Relaxed point defects in In2AlGa3As6 (Pc)

Each is one defect in a periodic cell, named by the atoms that it adds and removes. Nearby atoms may have rearranged, and its site needn't be the most stable one. Unless it was free, the lattice is the bulk crystal's, which may come from another functional.

In in place of one As atom (Al6As35Ga18In13, charge -2), loosely relaxed in r2SCAN+rVV10:
72
Lattice="9.4209 0 -6.671 0 -12.2982 0 -2.4159 0 -13.3632" pbc="T T T"
As 6.852 -7.187 -17.574
As 7.032 -3.16 -17.552
As 7.058 -11.157 -17.422
As 3.52 -5.008 -17.414
Al 5.813 -9.192 -16.694
Ga 5.84 -5.127 -16.693
In 5.794 -1.044 -16.697
As 2.389 -2.946 -14.277
As 2.198 -11.297 -14.249
As -1.157 -9.093 -14.219
As 5.924 -9.106 -14.226
As 5.745 -5.139 -14.244
As 2.366 -7.305 -14.149
As -1.185 -1.148 -14.09
As 5.894 -1.135 -14.085
In -2.401 -11.239 -13.357
In 4.666 -11.237 -13.352
Ga -2.415 -7.153 -13.356
Ga 4.671 -7.177 -13.359
In 1.112 -5.099 -13.38
Ga 1.144 -1.043 -13.354
Ga 1.16 -9.264 -13.346
Al -2.408 -3.134 -13.345
Al 4.674 -3.121 -13.343
Ga 8.206 -0.986 -13.303
As 1.204 -9.362 -10.888
As 8.314 -9.381 -10.856
As 4.646 -7.192 -10.903
As 4.813 -3.212 -10.877
As 1.004 -0.987 -10.901
As 8.142 -0.972 -10.857
As 8.265 -5.004 -10.799
As 4.714 -11.18 -10.74
In 1.194 -4.972 -10.719
Ga -0.021 -11.271 -10.04
Ga 7.034 -11.275 -9.992
Al 3.507 -9.179 -10.03
In -0.07 -7.221 -10.049
In 7.088 -7.221 -10.035
Ga 3.573 -5.16 -10.016
Ga -0.085 -2.985 -9.974
Ga 7.084 -3.007 -10.019
In 3.48 -1.106 -10.047
As -0.139 -11.279 -7.572
As 6.961 -11.281 -7.554
As 3.578 -9.091 -7.559
As 3.451 -5.136 -7.535
As 0.018 -2.879 -7.503
As 7.135 -2.948 -7.547
As -0.007 -7.321 -7.418
As 7.105 -7.283 -7.425
As 3.552 -1.142 -7.432
In 2.331 -11.236 -6.697
Ga 5.882 -9.264 -6.682
Ga 2.321 -7.153 -6.696
In -1.191 -5.083 -6.733
Al 2.335 -3.125 -6.679
Ga 5.874 -1.013 -6.704
Ga -1.196 -9.273 -6.64
In 5.887 -5.088 -6.643
As 5.761 -0.989 -4.255
As 5.943 -9.371 -4.227
As 2.236 -7.17 -4.235
As 2.417 -3.204 -4.215
As 2.386 -11.158 -4.084
In 4.711 -7.221 -3.364
Ga 1.146 -5.137 -3.37
Ga 4.695 -11.284 -3.345
Al 1.184 -9.186 -3.318
Ga 4.723 -3.008 -3.346
In 1.188 -1.063 -3.331
As 1.054 -5.138 -0.939

In in place of one As atom (Al6As35Ga18In13, charge -1, atomic moments summing to 0.6 μB), loosely relaxed in r2SCAN+rVV10:
72
Lattice="9.4209 0 -6.671 0 -12.2982 0 -2.4159 0 -13.3632" pbc="T T T"
Ga 6.991 -7.178 -20.017
Al 6.99 -3.112 -20.017
As 6.844 -7.187 -17.57
As 7.008 -3.154 -17.559
As 7.05 -11.155 -17.424
As 3.515 -5.007 -17.413
Al 5.808 -9.194 -16.688
Ga 5.837 -5.13 -16.687
Ga 2.293 -3.023 -16.693
In 5.788 -1.033 -16.687
As 2.213 -11.289 -14.255
As -1.161 -9.097 -14.221
As 5.924 -9.106 -14.225
As 5.748 -5.142 -14.237
As 2.377 -2.94 -14.224
As 2.361 -7.3 -14.091
As -1.19 -1.145 -14.095
As 5.889 -1.139 -14.083
In 1.071 -5.1 -13.451
In -2.409 -11.241 -13.357
Ga 1.13 -1.006 -13.353
In 4.675 -11.237 -13.342
Ga 1.144 -9.283 -13.336
Ga 4.689 -7.176 -13.345
Al 4.686 -3.127 -13.331
Ga 8.211 -1.012 -13.337
As 1.216 -9.379 -10.884
As 8.321 -9.378 -10.867
As 4.667 -7.203 -10.896
As 4.832 -3.199 -10.874
As 8.155 -0.981 -10.882
As 1.02 -0.945 -10.905
As 8.279 -5.004 -10.786
As 4.722 -11.182 -10.737
In 1.223 -4.972 -10.68
In -0.076 -7.252 -10.096
Ga -0.103 -2.932 -10.072
Ga -0.041 -11.257 -10.023
Ga 7.042 -11.28 -10.002
Al 3.518 -9.184 -10.019
In 7.107 -7.224 -10.026
Ga 3.627 -5.16 -10.031
Ga 7.1 -3.001 -10.018
In 3.493 -1.102 -10.035
As -0.142 -11.287 -7.567
As 3.577 -9.095 -7.552
As 0.029 -2.919 -7.572
As 6.955 -11.286 -7.548
As 3.446 -5.142 -7.548
As 7.122 -2.943 -7.55
As 0.008 -7.309 -7.448
As 7.099 -7.288 -7.42
As 3.549 -1.141 -7.423
In 2.328 -11.238 -6.693
Ga -1.192 -9.268 -6.655
Ga 5.875 -9.264 -6.673
Ga 2.327 -7.157 -6.696
In -1.187 -5.091 -6.727
In 5.886 -5.09 -6.651
Al 2.335 -3.129 -6.695
Ga 5.868 -1.018 -6.688
As 5.934 -9.357 -4.207
As 2.235 -7.167 -4.229
As 2.415 -3.205 -4.22
As 5.755 -0.999 -4.231
As 2.39 -11.158 -4.081
Ga 1.16 -5.133 -3.368
Ga 4.694 -11.281 -3.346
Al 1.184 -9.189 -3.32
In 4.701 -7.205 -3.338
In 1.191 -1.061 -3.336
As 1.016 -5.14 -0.915

As in place of one Ga atom (Al12As73Ga35In24, charge +2), relaxed in r2SCAN+rVV10:
144
Lattice="4.7509 -12.2982 6.6851 4.7509 12.2982 6.6851 -16.5067 0 6.664" pbc="T T T"
As -3.633 -1.013 2.446
As 0.077 -3.204 2.462
As 0.05 1.13 2.611
In -1.171 -1.07 3.34
Ga -4.71 1.013 3.324
Ga 2.37 1.017 3.332
Al -1.167 3.113 3.339
In 2.356 5.065 3.347
As -1.255 -5.138 5.786
As -4.628 -2.956 5.798
As 2.481 -2.935 5.805
As -11.884 1.01 5.783
As -4.796 1.008 5.784
As 2.281 1.001 5.791
As -8.172 3.207 5.794
As -1.095 3.196 5.802
As -1.265 7.156 5.79
As 2.462 9.359 5.795
As 2.427 -7.289 5.947
As -8.199 -1.141 5.932
As -1.109 -1.142 5.942
As -4.661 5.008 5.939
As 2.426 5.008 5.946
Al -9.416 -3.125 6.646
Ga -5.873 -1.02 6.635
In -9.412 1.064 6.643
In 4.75 -11.232 6.695
Ga 1.206 -9.273 6.68
Ga -2.328 -7.165 6.675
Ga 4.743 -7.187 6.685
In -5.886 -5.084 6.674
In 1.211 -5.086 6.682
Al 4.763 -3.178 6.715
Al -2.326 -3.122 6.674
Ga -12.954 -1.02 6.655
Ga 1.208 -1.023 6.678
In -2.332 1.056 6.674
In 4.726 1.122 6.713
Ga -5.872 3.019 6.675
Ga 1.204 3.028 6.689
Ga -2.333 5.128 6.676
Ga 4.741 5.142 6.686
In 1.201 7.207 6.671
As 1.286 -9.358 9.144
As -5.793 -9.349 9.138
As -9.514 -7.164 9.115
As -2.435 -7.156 9.129
As 4.65 -7.164 9.134
As -9.361 -3.217 9.116
As -2.256 -3.205 9.138
As -13.065 -1.014 9.124
As -5.949 -1.012 9.103
As 1.112 -1.013 9.132
As -12.889 2.941 9.131
As -9.512 5.137 9.115
As -2.433 5.135 9.129
As 4.648 5.136 9.134
As -2.257 9.092 9.142
As 4.806 -3.208 9.162
As -5.801 2.938 9.155
As 1.28 2.948 9.151
As -2.28 -11.163 9.284
As -12.912 -5.018 9.263
As -5.832 -5.003 9.299
As 1.252 -5.016 9.285
As -9.376 1.147 9.259
As -2.276 1.136 9.28
As 4.783 1.126 9.302
As -5.819 7.281 9.275
As 1.265 7.289 9.276
Ga -7.066 -3.002 9.944
In -10.575 -1.06 9.935
Ga -7.06 0.987 9.944
Al -3.491 -9.179 10.014
In -7.048 -7.217 9.999
In 0.032 -7.22 10.013
Ga 3.567 -5.152 10.027
Ga -10.596 -5.149 9.991
Ga -3.497 -5.125 10.008
Ga 7.096 -3.1 10.023
Ga -14.13 -3.039 10.005
Ga 0.041 -3.03 10.024
In -3.483 -1.064 10.003
In 3.56 -1.072 10.043
Ga 0.042 1.015 10.015
Ga 7.095 1.067 10.015
Al -10.592 3.128 9.997
Al -3.491 3.112 10.013
Al 3.575 3.126 10.031
In -7.047 5.089 9.999
In 0.035 5.095 10.013
In 7.103 5.103 10.035
Ga -10.577 7.153 10.013
Ga -3.495 7.163 10.008
Ga 3.583 7.169 10.018
Ga -7.014 9.269 10.022
Ga 0.044 9.268 10.017
In -3.493 11.233 10.01
As -10.69 -5.161 12.445
As -10.511 -9.103 12.477
As -3.624 -5.126 12.463
As -6.968 -2.977 12.465
As 0.114 -2.955 12.486
As -7.118 1.026 12.463
As -0.046 1.007 12.472
As 7.042 0.998 12.473
As -10.523 3.213 12.462
As -3.426 3.197 12.478
As 3.657 3.198 12.49
As -3.6 7.149 12.464
As -10.681 7.154 12.46
As -6.973 9.336 12.483
As -6.983 -7.293 12.604
As -10.557 -1.129 12.595
As -3.431 -1.139 12.609
As 3.634 -1.142 12.639
As -6.984 4.976 12.604
As 0.094 5.019 12.624
As -10.54 11.163 12.624
Ga -4.663 -7.166 13.348
Ga -4.665 5.123 13.349
In -8.215 7.187 13.344
Al -11.747 9.171 13.348
Ga -8.212 -9.274 13.354
In -8.255 -5.146 13.374
In -1.137 -5.09 13.354
Al -4.621 -3.094 13.395
Al 2.416 -3.126 13.365
As -8.219 -1.02 13.352
Ga -1.107 -1.018 13.358
Ga 5.953 -1.02 13.359
In -4.608 1.046 13.389
In 2.416 1.062 13.367
Ga -1.112 3.024 13.359
Ga -8.261 3.052 13.392
As -4.575 -3.218 15.839
As -8.29 -1.022 15.844
As -1.212 -1.009 15.813
As -8.134 2.962 15.834
As -8.15 -5.038 15.962
As -4.602 1.149 15.978
In -5.76 -1.066 16.706
Ga -2.269 1.018 16.697
Al -5.829 3.126 16.705

As in place of one Al atom (Al11As73Ga36In24, charge +2), relaxed in r2SCAN+rVV10:
144
Lattice="4.7509 -12.2982 6.6851 4.7509 12.2982 6.6851 -16.5067 0 6.664" pbc="T T T"
As -3.643 -1.03 2.439
As 0.086 -3.196 2.463
As 0.06 1.115 2.58
As -1.161 3.113 3.334
In -1.212 -1.11 3.369
Ga -4.71 0.954 3.372
As -1.267 -5.146 5.785
As -4.634 -2.956 5.807
As 2.461 -2.951 5.807
As -11.881 1.004 5.778
As -4.825 1.001 5.808
As 2.306 0.992 5.809
As -8.181 3.195 5.796
As -1.1 3.173 5.832
As -1.256 7.166 5.805
As 2.456 9.347 5.808
As 2.422 -7.275 5.928
As -8.203 -1.141 5.94
As -1.098 -1.158 5.957
As -4.681 5.008 5.951
As 2.445 5.025 5.96
Ga 1.24 -9.274 6.62
Ga -2.334 -7.169 6.667
In -5.888 -5.097 6.674
In 1.194 -5.078 6.663
Al -9.417 -3.127 6.67
Al -2.339 -3.136 6.685
Ga -12.956 -1.014 6.66
Ga -5.891 -1.04 6.681
Ga 1.222 -1.031 6.686
In -2.376 0.987 6.688
In -9.419 1.056 6.676
Ga -5.897 3.023 6.695
Ga 1.285 3.02 6.674
Ga -2.372 5.174 6.659
In 1.212 7.218 6.692
As -5.794 -9.355 9.138
As 1.245 -9.344 9.147
As -9.512 -7.16 9.118
As -2.437 -7.163 9.12
As 4.685 -7.142 9.138
As -9.348 -3.202 9.139
As -2.262 -3.201 9.144
As 4.837 -3.241 9.148
As -13.078 -0.996 9.119
As -5.969 -1.01 9.133
As 1.123 -1.013 9.137
As -12.862 2.948 9.123
As -5.801 2.943 9.15
As 1.275 2.95 9.145
As -9.513 5.14 9.121
As -2.422 5.127 9.115
As 4.658 5.141 9.137
As -2.259 9.096 9.145
As -2.259 -11.148 9.274
As -12.906 -5.005 9.267
As -5.829 -5.014 9.277
As 1.247 -4.998 9.269
As -9.367 1.128 9.278
As -2.268 1.142 9.281
As 4.799 1.118 9.292
As -5.825 7.284 9.281
As 1.264 7.283 9.29
Al -3.497 -9.182 10.021
In -7.045 -7.215 10.003
Ga -10.584 -5.137 10.004
Ga -3.507 -5.127 10.015
Ga -14.122 -3.026 10.01
Ga -7.043 -3.027 10.018
Ga 0.029 -3.015 10.03
In -10.594 -1.063 10.014
In -3.505 -1.063 10.018
In 3.587 -1.087 10.023
Ga -14.085 1.049 10.036
Ga -7.048 1.011 10.012
Ga 0.05 1.01 10.016
Al -10.558 3.117 10.014
Al -3.499 3.116 10.016
Al 3.599 3.114 10.015
In -14.063 5.076 10.033
In -7.048 5.088 10.013
In 0.036 5.093 10.024
Ga -10.575 7.167 10.007
Ga -3.502 7.166 10.006
Ga 3.588 7.168 10.018
Ga -7.035 9.273 10.02
Ga 0.032 9.251 10.035
In -3.494 11.237 10.024
In 0.008 -7.15 10.051
Ga 3.534 -5.112 10.056
As -10.489 -9.102 12.458
As -10.681 -5.154 12.474
As -3.605 -5.141 12.467
As 0.115 -2.952 12.489
As -6.964 -2.95 12.481
As -7.132 1.005 12.469
As -0.052 1.006 12.47
As 7.026 0.991 12.461
As -10.503 3.198 12.476
As -3.42 3.197 12.479
As 3.657 3.191 12.499
As -10.679 7.164 12.462
As -3.597 7.152 12.461
As -6.969 9.35 12.484
As -6.984 -7.289 12.61
As -10.53 -1.153 12.619
As -3.443 -1.135 12.621
As 3.636 -1.145 12.627
As -6.986 5.008 12.616
As 0.095 5.006 12.625
As -10.532 11.166 12.631
In -11.766 -11.219 13.274
Ga -8.186 -9.275 13.342
Ga -11.766 -7.201 13.288
In -8.204 -5.093 13.337
Al -11.749 -3.131 13.349
Ga -8.206 -1.022 13.343
Ga -11.726 5.131 13.35
Ga -4.663 5.126 13.347
In -8.209 7.205 13.344
Al -11.75 9.179 13.348
Ga -4.664 -7.17 13.354
In -1.15 -5.075 13.368
Al -4.663 -3.116 13.356
Al 2.409 -3.112 13.373
Ga -1.127 -1.018 13.355
Ga 5.952 -1.031 13.351
In 2.409 1.047 13.356
In -11.721 1.054 13.353
In -4.666 1.06 13.355
Ga -8.198 3.024 13.352
Ga -1.122 3.022 13.361
As -4.59 -3.195 15.825
As -8.304 -1.018 15.802
As -1.209 -1.007 15.812
As -8.132 2.944 15.817
As -8.157 -5.01 15.945
As -4.61 1.13 15.96
Ga -9.372 -3.032 16.696
In -5.838 -1.06 16.696
Ga -9.381 1.011 16.659
Ga -2.29 1.015 16.689
Al -5.825 3.115 16.672
In -9.375 5.091 16.66

As in place of one In atom (Al12As73Ga36In23, charge +2), relaxed in r2SCAN+rVV10:
144
Lattice="4.7509 -12.2982 6.6851 4.7509 12.2982 6.6851 -16.5067 0 6.664" pbc="T T T"
As 0.088 -3.202 2.45
As -3.624 -1.014 2.431
As 0.054 1.134 2.608
In -1.166 -1.071 3.336
Ga -4.708 1.011 3.322
Ga 2.368 1.004 3.338
Al -1.171 3.105 3.346
In 2.348 5.049 3.318
As -1.261 -5.137 5.775
As 2.48 -2.97 5.799
As -4.626 -2.941 5.795
As -4.81 1.007 5.791
As 2.286 1.009 5.79
As -11.877 1.065 5.779
As -8.213 3.224 5.79
As -1.092 3.201 5.803
As -1.269 7.16 5.792
As 2.466 9.325 5.769
As 2.456 -7.264 5.935
As -8.199 -1.13 5.928
As -1.099 -1.141 5.939
As -4.657 5.006 5.934
As 2.441 5.028 5.923
In -5.871 -5.088 6.635
Al -9.413 -3.114 6.642
In 4.737 -11.252 6.695
Ga 1.227 -9.264 6.688
Ga -2.323 -7.164 6.665
In 1.196 -5.086 6.678
Al -2.323 -3.118 6.668
Ga -12.963 -0.982 6.655
Ga -5.883 -1.026 6.674
Ga 1.225 -1.021 6.676
In -9.411 1.064 6.667
In -2.332 1.058 6.673
In 4.738 1.082 6.69
Ga -5.887 3.034 6.675
Ga 1.211 3.03 6.669
Ga -2.333 5.127 6.673
In 1.196 7.21 6.679
As 1.286 -9.349 9.15
As -9.517 -7.178 9.096
As -2.426 -7.159 9.119
As 4.64 -7.157 9.146
As -9.348 -3.18 9.111
As -2.25 -3.195 9.134
As -13.054 -1.007 9.111
As 1.117 -1.005 9.133
As -12.877 2.937 9.144
As -5.798 2.934 9.14
As 1.295 2.955 9.137
As -9.492 5.122 9.126
As -2.428 5.14 9.125
As 4.658 5.143 9.122
As -2.253 9.102 9.139
As -5.804 -9.331 9.161
As 4.811 -3.198 9.154
As -5.971 -1.031 9.157
As -2.28 -11.154 9.281
As -12.889 -5.018 9.297
As -5.8 -5.009 9.251
As 1.257 -5.009 9.28
As -9.356 1.136 9.269
As -2.276 1.134 9.277
As 4.806 1.138 9.289
As -5.816 7.292 9.278
As 1.267 7.29 9.281
Al -3.493 -9.17 10.011
In -7.06 -7.17 9.966
In 0.038 -7.211 10.015
Ga -10.527 -5.133 9.951
Ga -3.478 -5.128 9.994
Ga 3.569 -5.127 10.029
Ga -7.062 -3.073 9.98
Ga -14.12 -3.026 9.997
Ga 0.046 -3.021 10.022
In -3.49 -1.063 10.009
In -10.596 -1.047 9.997
In 3.571 -1.046 10.032
Ga -7.042 1.006 10.005
Ga 0.044 1.026 10.01
Ga 7.12 1.032 10.026
Al -10.571 3.107 10.013
Al -3.489 3.115 10.005
Al 3.593 3.123 10.02
In -7.014 5.086 10.011
In 0.04 5.089 10.008
Ga -10.513 7.165 9.965
Ga -3.489 7.171 10.004
Ga 3.592 7.171 10.007
Ga -7.009 9.282 10.025
Ga 0.048 9.276 10.013
In -3.491 11.242 10.006
As -10.698 7.162 12.426
As -10.526 -9.111 12.463
As -10.577 -5.139 12.476
As -3.567 -5.131 12.451
As -7.018 -3.044 12.517
As 0.117 -2.939 12.484
As -7.124 0.964 12.463
As -0.057 1.013 12.479
As 7.037 1.011 12.476
As -10.506 3.201 12.469
As -3.423 3.2 12.471
As 3.674 3.208 12.484
As -3.596 7.161 12.458
As -6.973 9.37 12.487
As -7.039 -7.181 12.634
As -3.484 -1.151 12.616
As -10.548 -1.119 12.601
As 3.638 -1.135 12.629
As -6.996 4.993 12.614
As 0.105 5.009 12.614
As -10.53 11.166 12.613
Ga 5.963 -1.024 13.336
Ga -11.746 5.131 13.333
Ga -4.665 5.13 13.32
In -8.202 7.207 13.339
Al -11.746 9.183 13.335
Ga -8.264 -9.256 13.387
Ga -11.731 -7.202 13.375
Ga -4.641 -7.111 13.376
As -8.209 -5.094 13.366
In -1.1 -5.088 13.359
Al -4.635 -3.158 13.388
Al -11.728 -3.086 13.373
Al 2.419 -3.113 13.362
Ga -8.262 -1.02 13.374
Ga -1.139 -1.02 13.355
In -4.66 1.069 13.353
In 2.421 1.068 13.362
Ga -8.21 2.998 13.352
Ga -1.125 3.039 13.364
As -4.567 -3.18 15.833
As -8.295 -0.994 15.814
As -1.213 -0.994 15.815
As -8.133 2.947 15.814
As -8.144 -5.024 15.852
As -4.609 1.138 15.955
Ga -9.4 -2.996 16.646
In -5.829 -1.05 16.701
Ga -2.292 1.028 16.691
Al -5.836 3.108 16.682
In -9.387 5.082 16.677

Ga in place of one As atom (Al12As71Ga37In24, charge -2), relaxed in r2SCAN+rVV10:
144
Lattice="4.7509 -12.2982 6.6851 4.7509 12.2982 6.6851 -16.5067 0 6.664" pbc="T T T"
As 0.075 -3.204 2.457
As -3.643 -0.994 2.475
As 0.053 1.134 2.602
Ga 2.376 -3.039 3.344
In -1.164 -1.064 3.333
Ga -4.716 1.027 3.338
Al -1.168 3.122 3.332
As -1.262 -5.136 5.79
As -4.634 -2.951 5.802
As 2.459 -2.95 5.81
As -11.891 1.007 5.778
As -4.8 1.017 5.791
As 2.284 1.004 5.795
As -8.175 3.198 5.795
As -1.087 3.197 5.803
As -1.249 7.161 5.783
As 2.437 9.393 5.82
As 2.434 -7.286 5.944
As -8.198 -1.14 5.939
As -1.111 -1.138 5.943
As -4.654 5.015 5.939
As 2.409 4.974 5.92
In 1.244 7.205 6.641
Ga 1.216 -9.266 6.684
Ga -2.332 -7.165 6.673
In -5.883 -5.091 6.676
In 1.211 -5.089 6.68
Al -9.422 -3.121 6.674
Al -2.33 -3.118 6.678
Ga -12.966 -1.024 6.654
Ga -5.875 -1.01 6.662
Ga 1.214 -1.02 6.677
In -9.427 1.062 6.674
In -2.331 1.064 6.676
Ga -5.875 3.031 6.681
Ga 1.217 3.024 6.7
Ga -2.323 5.136 6.666
Ga 4.73 5.15 6.659
As -5.8 -9.351 9.132
As -9.511 -7.156 9.121
As -2.437 -7.159 9.13
As 4.65 -7.181 9.149
As -9.338 -3.207 9.135
As -2.263 -3.199 9.144
As -13.059 -1.028 9.117
As -5.967 -1.002 9.112
As 1.103 -1.004 9.138
As -12.905 2.935 9.147
As -5.784 2.942 9.144
As -9.49 5.13 9.124
As -2.425 5.137 9.127
As 4.649 5.141 9.125
As -2.254 9.1 9.14
As 1.276 -9.351 9.152
As 4.814 -3.177 9.155
As 1.279 2.937 9.167
As -2.279 -11.159 9.282
As -12.901 -5.007 9.266
As -5.829 -5.01 9.276
As 1.262 -5.011 9.288
As -9.369 1.13 9.28
As -2.282 1.133 9.283
As 4.802 1.143 9.291
As -5.818 7.286 9.277
As 1.262 7.288 9.262
In -14.077 5.183 9.946
Ga -10.649 7.159 9.946
Al -3.502 -9.183 10.017
In -7.046 -7.215 10.024
In 0.034 -7.205 10.016
Ga -10.592 -5.132 10.02
Ga -3.507 -5.129 10.018
Ga 3.602 -5.133 10.001
Ga -7.035 -3.013 10.02
Ga 0.041 -3.028 10.022
In -10.592 -1.073 10.015
In -3.51 -1.062 10.022
In 3.573 -1.064 10.015
Ga -14.123 1.008 9.992
Ga -7.046 1.019 10.006
Ga 0.034 1.013 10.021
Al -10.594 3.124 9.994
Al -3.49 3.115 10.017
Al 3.588 3.124 10.021
In -7.045 5.077 10.002
In 0.045 5.095 10.01
In 7.115 5.11 10.022
Ga -3.498 7.168 10.006
Ga 3.583 7.167 10.014
Ga -7.032 9.285 10.005
Ga 0.05 9.268 10.02
In -3.496 11.24 10.018
As -10.677 7.156 12.436
As -10.509 -9.092 12.477
As -10.661 -5.144 12.451
As -3.608 -5.14 12.472
As -6.976 -2.959 12.459
As 0.12 -2.952 12.49
As -7.139 1.012 12.465
As -0.05 1.003 12.476
As 7.035 1.016 12.479
As -10.519 3.207 12.469
As -3.425 3.198 12.482
As 3.66 3.203 12.489
As -3.596 7.159 12.464
As -6.967 9.341 12.474
As -7.004 -7.278 12.608
As -10.533 -1.142 12.62
As -3.448 -1.139 12.624
As 3.641 -1.131 12.63
As -6.99 5.021 12.61
As 0.094 5.012 12.618
As -10.537 11.153 12.605
In -11.748 -11.237 13.339
In -11.75 1.062 13.345
Ga -8.215 3.036 13.346
Al -11.762 9.163 13.332
Ga -8.198 -9.263 13.37
Ga -11.746 -7.15 13.359
Ga -4.689 -7.179 13.358
In -1.142 -5.089 13.358
Al -11.741 -3.14 13.357
Al -4.686 -3.114 13.366
Al 2.431 -3.121 13.356
Ga -8.201 -1.029 13.354
Ga -1.128 -1.019 13.357
Ga 5.962 -1.007 13.389
In -4.676 1.059 13.363
In 2.418 1.061 13.36
Ga -1.121 3.023 13.358
Ga -4.672 5.129 13.354
In -8.248 7.21 13.354
In -8.222 -5.081 13.491
As -4.559 -3.214 15.827
As -8.336 -0.983 15.813
As -1.201 -0.998 15.814
As -8.134 2.98 15.816
Ga -8.154 -4.968 16.006
As -4.627 1.123 15.969
Ga -9.35 -3.068 16.682
In -5.862 -1.1 16.673
Ga -9.371 1.041 16.674
Ga -2.3 1.019 16.69
Al -5.83 3.121 16.697
